Relaxed structures from a DFT study of an interstitial O2 molecule in amorphous In-Ga-Zn oxide (In:Ga:Zn = 1:1:2)

They can include metastable forms and reference structures, such as a clean host or a free molecule. Learned potentials proposed many of the starting structures, and made any amorphous part.

A periodic cell (Ga18In18O92Zn36, charge -1, net moment 1 μB), relaxed in r2SCAN:
164
Lattice="12.7268 0 0 0 12.7268 0 0 0 12.7268" pbc="T T T"
O 2.442 3.338 0.015
O 11.948 1.384 0.141
O 2.435 8.845 0.063
O 5.269 10.043 0.182
In 4.365 2.475 0.299
Zn 10.015 8.704 0.389
O 4.739 0.392 0.474
Zn 7.93 1.079 0.451
Ga 2.034 4.996 0.783
O 3.488 6.202 0.804
O 8.019 8.809 0.783
Ga 10.51 2.424 0.886
O 11.147 4.214 0.945
Ga 9.859 5.527 0.967
In 5.604 5.83 1.025
O 11.974 8.732 0.98
Zn 8.204 10.782 1.007
O 8.05 5.01 1.122
O 9.753 0.499 1.244
O 1.049 11.531 1.205
Zn 2.744 7.904 1.642
O 6.886 1.917 1.786
Zn 0.067 0.345 1.874
O 0.793 2.019 2.233
O 9.726 6.808 2.231
Zn 7.884 7.598 2.321
O 4.122 2.427 2.4
Zn 7.258 3.687 2.44
In 5.478 9.694 2.415
O 6.616 11.469 2.398
In 5.358 0.599 2.479
O 1.512 4.736 2.482
O 5.854 7.627 2.479
O 9.551 10.784 2.451
Ga 2.274 11.222 2.527
O 3.422 9.758 2.659
O 10.586 2.55 2.813
In 12.42 3.781 2.825
Zn 12.674 8.586 2.771
O 5.767 4.882 2.876
Ga 9.974 12.511 2.963
O 3.247 12.655 3.124
Zn 2.366 1.758 3.156
O 1.631 7.773 3.231
O 11.716 12.479 3.51
O 11.969 5.696 3.794
O 1.017 10.548 3.836
Ga 10.451 6.787 3.92
Ga 9.77 9.619 3.874
In 4.38 3.696 4.044
Zn 1.568 5.963 4.018
O 8.556 8.279 3.976
O 11.227 8.512 3.995
O 8.833 0.653 4.182
Ga 9.449 2.477 4.2
O 7.918 3.442 4.328
O 3.467 5.481 4.422
In 5.09 6.71 4.355
In 7.309 11.682 4.422
O 5.776 0.562 4.554
In 2.464 9.237 4.69
O 6.237 9.876 4.696
O 0.127 3.277 4.863
Ga 12.536 11.501 4.883
O 3.051 2.116 5.021
Zn 3.812 0.103 5.106
O 9.18 10.868 5.076
O 9.682 5.858 5.303
O 4.195 8.327 5.308
Zn 6.688 2.093 5.415
Zn 7.79 5.069 5.511
O 6.714 6.625 5.534
Zn 7.405 8.414 5.514
O 3.509 11.009 5.589
Zn 12.085 1.784 5.746
Zn 11.994 5.054 5.657
O 5.531 3.566 5.771
O 0.443 0.152 5.915
O 10.234 2.408 5.877
O 1.232 5.464 5.955
O 11.71 10.305 6.013
Ga 4.913 9.918 6.072
In 1.847 3.473 6.191
Zn 9.093 0.785 6.382
O 1.519 8.507 6.365
O 7.232 11.79 6.575
Zn 9.604 6.887 6.922
Ga 12.592 8.96 6.912
O 5.948 11.764 6.927
O 11.565 7.437 6.972
O 8.649 8.689 7.013
O 7.628 1.753 7.096
Zn 2.061 6.786 7.057
In 9.815 10.482 7.056
O 10.239 12.447 7.331
Zn 4.843 2.9 7.412
Zn 9.684 3.596 7.446
O 8.303 4.902 7.445
O 0.541 2.294 7.452
O 11.464 4.702 7.489
Ga 0.919 0.452 7.683
O 3.843 6.611 7.714
O 5.383 9.498 7.805
O 3.094 3.661 7.904
O 5.036 1.239 8.335
Ga 11.777 6.363 8.496
Ga 6.854 1.018 8.632
O 0.126 9.679 8.581
O 2.304 12.412 8.563
Ga 3.868 5.139 8.714
Zn 4.957 7.848 8.672
O 5.608 4.385 8.911
Ga 7.262 5.303 8.903
O 0.936 6.687 8.866
Zn 10.676 0.435 9.007
O 10.316 2.468 8.977
In 12.21 3.339 9.002
O 9.89 6.983 9.005
O 6.746 7.052 9.002
O 12.541 0.163 9.121
In 8.317 8.407 9.102
Zn 5.89 10.757 9.135
O 9.771 10.081 9.225
O 7.3 12.074 9.192
In 1.559 8.601 9.691
In 3.702 0.507 9.844
Zn 11.515 9.79 10.019
O 7.244 2.065 10.106
O 11.707 5.253 10.052
O 3.631 8.265 10.192
Ga 1.059 12.033 10.241
O 8.256 4.786 10.432
O 3.129 5.307 10.41
Zn 9.102 2.245 10.486
O 0.843 3.324 10.519
Zn 5.82 3.267 10.494
Zn 0.952 5.458 10.544
O 7.186 9.572 10.455
Zn 9.902 5.803 10.587
In 8.522 11.266 10.633
O 4.757 11.54 10.616
O 9.752 0.29 10.698
Zn 2.733 3.403 10.677
O 1.975 10.464 10.709
O 4.233 2.25 10.882
O 12.585 8.466 11.034
O 1.955 0.626 11.189
O 12.296 11.275 11.285
Zn 3.85 6.815 11.532
Zn 3.673 9.801 11.542
Zn 0.943 2.014 12.117
O 5.731 6.987 12.073
Zn 6.615 8.653 12.094
Zn 7.71 4.122 12.164
O 10.231 6.746 12.296
O 9.743 10.529 12.277
Ga 5.569 11.783 12.276
In 10.873 12.339 12.314
O 9.033 2.599 12.434
O 5.748 3.978 12.443
O 0.914 5.921 12.403
Zn 12.202 7.126 12.413
O 7.397 12.091 12.391
In 0.679 9.916 12.52

A periodic cell (Ga18In18O92Zn36, charge -1, net moment 1 μB), relaxed in HSE06:
164
Lattice="12.7268 0 0 0 12.7268 0 0 0 12.7268" pbc="T T T"
O 2.437 3.337 0.02
O 11.945 1.378 0.145
O 2.413 8.879 0.082
O 5.269 10.048 0.185
In 4.356 2.474 0.297
Zn 10.018 8.707 0.371
O 4.767 0.406 0.475
Zn 7.945 1.071 0.459
Ga 2.022 4.997 0.773
O 3.476 6.2 0.798
O 8.029 8.806 0.771
Ga 10.518 2.423 0.89
O 11.146 4.209 0.965
Ga 9.865 5.524 0.975
In 5.579 5.813 1.018
O 11.974 8.739 0.976
Zn 8.209 10.775 1.001
O 8.068 4.996 1.113
O 9.77 0.486 1.247
O 1.045 11.535 1.223
Zn 2.736 7.908 1.636
O 6.916 1.901 1.808
Zn 0.058 0.35 1.892
O 9.712 6.792 2.244
O 0.785 2.018 2.265
Zn 7.878 7.601 2.309
O 4.141 2.432 2.394
Zn 7.27 3.689 2.436
In 5.463 9.697 2.414
O 6.603 11.453 2.409
In 5.378 0.608 2.471
O 1.474 4.756 2.461
O 5.839 7.639 2.471
O 9.535 10.786 2.463
Ga 2.273 11.225 2.535
O 3.421 9.765 2.663
O 10.586 2.541 2.815
In 12.416 3.777 2.837
Zn 12.649 8.558 2.771
O 5.774 4.88 2.852
Ga 9.97 12.506 2.967
Zn 2.384 1.763 3.149
O 3.259 12.657 3.112
O 1.62 7.782 3.228
O 11.705 12.464 3.521
O 11.942 5.68 3.806
Ga 10.435 6.776 3.926
Ga 9.751 9.617 3.876
O 1.031 10.57 3.857
In 4.399 3.698 4.036
Zn 1.594 5.96 4.003
O 8.527 8.295 3.962
O 11.201 8.506 3.99
O 8.837 0.644 4.189
Ga 9.449 2.468 4.2
O 7.931 3.442 4.325
In 5.09 6.727 4.336
O 3.494 5.483 4.365
In 7.298 11.661 4.422
O 5.786 0.549 4.535
In 2.454 9.238 4.685
O 6.218 9.874 4.712
O 0.14 3.285 4.87
Ga 12.536 11.503 4.894
O 3.054 2.141 5.009
Zn 3.835 0.079 5.079
O 9.16 10.857 5.085
O 9.652 5.889 5.316
O 4.177 8.32 5.292
Zn 6.704 2.082 5.407
Zn 7.784 5.074 5.529
O 6.695 6.624 5.517
Zn 7.401 8.408 5.514
O 3.5 10.996 5.587
Zn 12.096 1.796 5.749
Zn 12.035 5.06 5.663
O 5.531 3.539 5.755
O 0.426 0.151 5.933
O 10.239 2.403 5.871
O 1.272 5.456 5.942
O 11.707 10.304 6.021
Ga 4.89 9.899 6.074
In 1.859 3.465 6.187
O 1.51 8.506 6.348
Zn 9.107 0.778 6.366
O 7.186 11.788 6.57
Zn 9.626 6.916 6.926
Ga 12.601 8.969 6.921
O 5.931 11.792 6.918
O 11.577 7.448 6.989
O 8.646 8.699 7.02
O 7.629 1.725 7.087
Zn 2.058 6.796 7.061
In 9.814 10.476 7.055
Zn 4.851 2.901 7.412
Zn 9.694 3.598 7.444
O 10.204 12.429 7.354
O 0.553 2.301 7.458
O 11.476 4.711 7.487
O 8.287 4.871 7.456
Ga 0.927 0.459 7.688
O 3.835 6.614 7.733
O 5.366 9.508 7.805
O 3.105 3.67 7.884
O 5.046 1.257 8.367
Ga 11.782 6.369 8.5
Ga 6.862 1.01 8.629
O 0.143 9.677 8.586
O 2.315 12.436 8.565
Ga 3.873 5.133 8.709
Zn 4.959 7.853 8.668
O 5.608 4.391 8.921
Ga 7.265 5.301 8.912
O 0.933 6.705 8.873
Zn 10.692 0.441 9.002
O 10.34 2.473 8.981
In 12.215 3.353 8.992
O 9.888 6.988 9.004
O 6.756 7.051 9.001
O 12.55 0.142 9.113
In 8.317 8.405 9.098
Zn 5.884 10.754 9.145
O 9.77 10.071 9.223
O 7.296 12.066 9.196
In 1.554 8.608 9.713
In 3.708 0.507 9.849
O 11.707 5.254 10.04
Zn 11.526 9.813 10.015
O 7.259 2.067 10.092
O 3.614 8.266 10.206
Ga 1.067 12.038 10.243
O 8.255 4.797 10.44
O 3.13 5.299 10.399
Zn 9.112 2.232 10.485
Zn 5.813 3.239 10.48
O 0.839 3.325 10.503
Zn 0.952 5.457 10.535
O 7.198 9.562 10.451
Zn 9.904 5.812 10.587
In 8.523 11.258 10.624
O 4.755 11.551 10.626
O 9.753 0.277 10.688
Zn 2.73 3.406 10.688
O 1.966 10.471 10.711
O 4.221 2.244 10.892
O 12.589 8.487 11.041
O 1.957 0.632 11.18
O 12.299 11.292 11.299
Zn 3.857 6.801 11.519
Zn 3.658 9.806 11.553
Zn 0.93 2.013 12.097
O 5.727 6.978 12.09
Zn 6.613 8.649 12.097
Zn 7.712 4.112 12.164
O 10.243 6.737 12.306
O 9.747 10.539 12.266
Ga 5.575 11.783 12.28
In 10.863 12.347 12.303
O 9.049 2.587 12.435
O 5.747 3.958 12.449
O 0.915 5.925 12.389
Zn 12.21 7.14 12.411
O 7.401 12.084 12.389
In 0.67 9.937 12.528

A periodic cell (Ga18In18O92Zn36, charge -2), relaxed in r2SCAN:
164
Lattice="12.7268 0 0 0 12.7268 0 0 0 12.7268" pbc="T T T"
O 2.594 3.332 0.028
O 11.924 1.413 0.101
O 2.398 8.81 0.079
O 5.339 9.981 0.241
In 4.501 2.414 0.328
Zn 10.116 8.754 0.309
O 4.768 0.322 0.549
Zn 7.925 1.049 0.465
O 8.138 8.769 0.696
Ga 10.487 2.446 0.84
Ga 2.14 4.958 0.814
O 3.555 6.204 0.809
O 11.1 4.248 0.933
In 5.693 5.798 0.944
Zn 8.286 10.729 0.913
O 8.021 4.976 1.037
Ga 9.804 5.558 0.992
O 12.005 8.758 1.061
O 9.741 0.538 1.196
O 0.985 11.568 1.245
Zn 2.688 7.883 1.661
O 6.831 1.893 1.755
Zn 0.002 0.405 1.918
O 0.845 2.074 2.067
O 5.881 7.624 2.313
Zn 7.884 7.696 2.317
O 4.159 2.431 2.405
Zn 7.266 3.652 2.402
O 9.533 6.681 2.402
O 9.552 10.829 2.378
O 1.594 4.726 2.515
In 5.426 9.674 2.454
In 5.314 0.549 2.582
O 3.355 9.81 2.588
Ga 2.196 11.278 2.587
O 10.592 2.581 2.785
In 12.455 3.799 2.775
O 5.823 4.904 2.831
O 6.485 11.416 2.805
Zn 12.643 8.891 2.945
Ga 9.917 12.544 2.919
O 3.247 12.66 3.15
Zn 2.326 1.766 3.207
O 1.589 7.843 3.262
O 11.655 12.496 3.464
O 12.077 5.753 3.741
O 7.991 8.868 3.827
Ga 10.571 6.764 3.894
O 10.979 8.575 3.937
Ga 9.567 9.76 3.88
O 0.959 10.516 3.888
In 4.354 3.831 3.993
Zn 1.63 6.021 4.003
O 8.777 0.716 4.071
Ga 9.447 2.488 4.177
In 5.315 6.737 4.229
O 7.94 3.502 4.287
O 3.577 5.718 4.339
In 2.615 9.242 4.637
O 5.611 0.618 4.675
O 1.084 0.502 4.78
O 0.04 3.353 4.835
O 4.694 8.662 4.809
In 7.262 11.928 4.839
O 3.044 2.488 4.9
Ga 12.55 11.71 4.962
Zn 3.705 0.057 5.173
O 9.288 11.088 5.15
O 9.802 5.907 5.332
Zn 6.69 2.184 5.363
Zn 7.899 5.106 5.526
O 6.893 6.711 5.478
O 3.6 10.912 5.605
Zn 12.132 1.808 5.681
Zn 12.063 5.099 5.653
Zn 7.437 8.549 5.664
O 5.548 3.624 5.768
O 10.175 2.413 5.876
O 1.309 5.493 5.927
O 1.915 0.288 5.994
O 11.844 10.218 5.978
O 6.681 10.361 6.018
In 1.822 3.494 6.207
Ga 4.94 9.91 6.264
Zn 9.449 0.69 6.373
O 1.752 8.498 6.365
O 12.01 0.044 6.492
O 7.493 0.922 6.594
Zn 9.871 7.005 6.878
Ga 0.074 8.956 6.905
O 11.815 7.388 6.97
O 8.872 8.676 7.005
Zn 2.122 6.745 7.12
In 10.032 10.467 7.069
Zn 4.774 2.791 7.302
O 0.571 2.324 7.418
O 8.264 4.665 7.399
Zn 9.857 3.666 7.463
O 11.597 4.675 7.507
Ga 0.837 0.442 7.631
O 3.927 6.554 7.72
O 9.556 12.282 7.837
O 3.12 3.616 7.922
O 4.91 9.491 8.029
O 4.999 1.089 8.182
Ga 6.841 0.767 8.345
Ga 11.912 6.294 8.522
O 0.196 9.651 8.601
Ga 3.928 5.069 8.723
O 2.178 12.366 8.664
Zn 4.994 7.745 8.797
O 10.374 2.455 8.947
O 5.657 4.354 8.925
Ga 7.313 5.236 8.852
O 1.04 6.673 8.927
O 6.84 7.02 8.874
Zn 10.754 0.405 8.982
O 10.013 6.9 8.96
In 12.313 3.192 9.08
In 8.436 8.332 9.09
O 7.086 11.88 9.124
O 12.582 0.486 9.284
O 9.846 9.958 9.272
Zn 5.782 10.524 9.315
O 7.344 2.026 9.616
In 3.713 0.413 9.816
In 1.607 8.602 9.776
O 11.8 5.187 10.079
Zn 11.572 9.744 10.061
O 3.654 8.212 10.29
Ga 1.071 12.108 10.295
Zn 9.084 2.183 10.387
Zn 5.916 3.063 10.354
O 8.347 4.79 10.377
O 3.184 5.234 10.419
O 7.232 9.483 10.433
In 8.53 11.249 10.489
O 0.942 3.295 10.595
Zn 1.029 5.381 10.606
Zn 10.018 5.77 10.608
O 9.698 0.267 10.674
Zn 2.842 3.307 10.711
O 4.705 11.462 10.724
O 1.971 10.476 10.784
O 4.342 2.116 10.867
O 12.612 8.447 11.102
O 2.028 0.623 11.288
O 12.303 11.294 11.256
Zn 3.878 6.736 11.553
Zn 3.659 9.776 11.624
O 5.805 6.921 11.972
Zn 7.735 4.108 12.064
Zn 6.664 8.599 12.104
O 9.781 10.543 12.192
Zn 1.038 2 12.274
O 9.003 2.563 12.347
O 5.805 3.911 12.331
O 10.297 6.753 12.349
Ga 5.576 11.73 12.341
In 10.865 12.375 12.264
O 7.407 12.038 12.403
O 0.965 5.87 12.467
Zn 12.301 7.127 12.533
In 0.683 9.96 12.562

A periodic cell (Ga18In18O92Zn36, charge -2), relaxed in HSE06:
164
Lattice="12.7268 0 0 0 12.7268 0 0 0 12.7268" pbc="T T T"
O 2.533 3.337 0.017
O 11.929 1.407 0.117
O 2.417 8.866 0.121
O 5.327 10.013 0.122
In 4.417 2.422 0.308
Zn 10.108 8.762 0.312
O 4.824 0.364 0.526
Zn 7.944 1.048 0.484
O 8.112 8.788 0.696
Ga 2.097 4.964 0.797
O 3.533 6.188 0.797
Ga 10.501 2.437 0.864
In 5.662 5.785 0.945
Zn 8.298 10.75 0.917
O 11.095 4.238 0.979
O 8.037 4.977 1.044
Ga 9.813 5.556 1.009
O 12.01 8.782 1.056
O 9.769 0.514 1.21
O 1.034 11.556 1.271
Zn 2.674 7.856 1.657
Zn 0.039 0.388 1.926
O 6.93 1.849 1.859
O 0.848 2.06 2.123
In 5.404 9.677 2.226
O 5.853 7.65 2.325
Zn 7.873 7.701 2.317
O 4.188 2.427 2.387
Zn 7.277 3.66 2.405
O 9.536 6.695 2.401
O 9.556 10.838 2.398
O 1.534 4.747 2.482
In 5.345 0.576 2.56
O 3.398 9.786 2.635
Ga 2.237 11.253 2.612
O 6.491 11.372 2.659
O 10.597 2.54 2.802
In 12.455 3.763 2.811
O 5.833 4.914 2.811
Zn 12.655 8.883 2.937
Ga 9.96 12.545 2.939
O 3.309 12.639 3.14
Zn 2.334 1.732 3.247
O 1.584 7.833 3.257
O 11.691 12.471 3.482
O 12.05 5.71 3.768
O 8.02 8.869 3.819
Ga 10.561 6.738 3.901
O 11.003 8.542 3.93
Ga 9.61 9.725 3.863
O 0.99 10.499 3.895
In 4.367 3.842 3.963
Zn 1.621 6.002 3.995
O 8.813 0.672 4.136
Ga 9.452 2.474 4.189
O 3.574 5.71 4.248
In 5.285 6.753 4.232
O 7.955 3.487 4.287
In 7.267 11.735 4.639
O 5.709 0.505 4.651
In 2.597 9.196 4.662
O 1.179 0.464 4.792
O 3.052 2.544 4.873
O 0.045 3.321 4.861
O 4.554 8.509 5.031
Ga 12.603 11.702 4.971
O 9.254 11.029 5.132
Zn 3.757 12.698 5.157
Zn 6.686 2.136 5.328
O 9.767 5.91 5.326
O 6.887 6.694 5.426
Zn 7.877 5.084 5.531
Zn 7.444 8.519 5.644
O 3.575 10.866 5.62
Zn 12.109 1.796 5.727
O 5.547 3.593 5.719
Zn 12.079 5.078 5.669
O 10.178 2.395 5.883
O 1.326 5.469 5.927
O 6.628 10.313 5.936
O 1.994 0.375 5.991
O 11.827 10.213 5.967
In 1.827 3.472 6.206
Zn 9.307 0.677 6.315
Ga 4.905 9.862 6.293
O 1.697 8.483 6.372
O 12.112 0.021 6.492
O 7.506 1.197 6.769
Zn 9.834 6.968 6.895
Ga 0.035 8.95 6.911
O 11.775 7.388 6.982
O 8.862 8.673 7.004
In 10.022 10.455 7.048
Zn 2.107 6.744 7.122
Zn 4.783 2.803 7.277
O 0.578 2.334 7.444
O 8.281 4.736 7.426
Zn 9.817 3.638 7.452
O 11.565 4.683 7.511
Ga 0.881 0.448 7.631
O 3.908 6.562 7.74
O 9.609 12.283 7.757
O 3.133 3.627 7.904
O 4.946 9.524 8.066
O 4.999 1.137 8.23
Ga 6.835 0.856 8.44
Ga 11.883 6.306 8.525
O 0.185 9.647 8.6
Ga 3.933 5.07 8.716
O 2.203 12.375 8.666
Zn 4.977 7.767 8.792
Zn 10.764 0.417 8.934
O 5.664 4.378 8.937
Ga 7.314 5.27 8.88
O 1.01 6.683 8.929
O 6.837 7.048 8.902
O 10.366 2.461 8.958
O 9.995 6.927 8.984
In 12.281 3.23 9.053
In 8.434 8.357 9.073
O 7.142 11.928 9.113
O 12.591 0.437 9.263
O 9.848 9.975 9.259
Zn 5.818 10.597 9.303
In 3.702 0.458 9.81
O 7.304 2.018 9.806
In 1.581 8.606 9.771
O 11.773 5.197 10.071
Zn 11.577 9.778 10.065
O 3.613 8.212 10.29
Ga 1.076 12.104 10.284
Zn 9.1 2.162 10.415
Zn 5.872 3.124 10.402
O 8.323 4.821 10.411
O 3.177 5.24 10.404
O 7.257 9.508 10.416
In 8.553 11.258 10.483
O 0.9 3.308 10.566
Zn 1 5.398 10.59
Zn 9.999 5.793 10.62
O 9.736 0.255 10.651
Zn 2.795 3.335 10.691
O 4.714 11.532 10.686
O 1.96 10.475 10.771
O 4.292 2.158 10.871
O 12.617 8.473 11.108
O 2.02 0.628 11.272
O 12.317 11.305 11.29
Zn 3.861 6.737 11.547
Zn 3.645 9.792 11.585
O 5.781 6.931 12.004
Zn 7.743 4.091 12.091
Zn 6.694 8.583 12.051
Zn 0.995 2.002 12.208
O 9.784 10.552 12.191
Ga 5.599 11.784 12.279
In 10.867 12.383 12.259
O 9.026 2.554 12.376
O 5.798 3.89 12.391
O 0.962 5.905 12.442
O 10.297 6.756 12.37
O 7.426 12.053 12.383
Zn 12.293 7.155 12.531
In 0.696 9.974 12.569
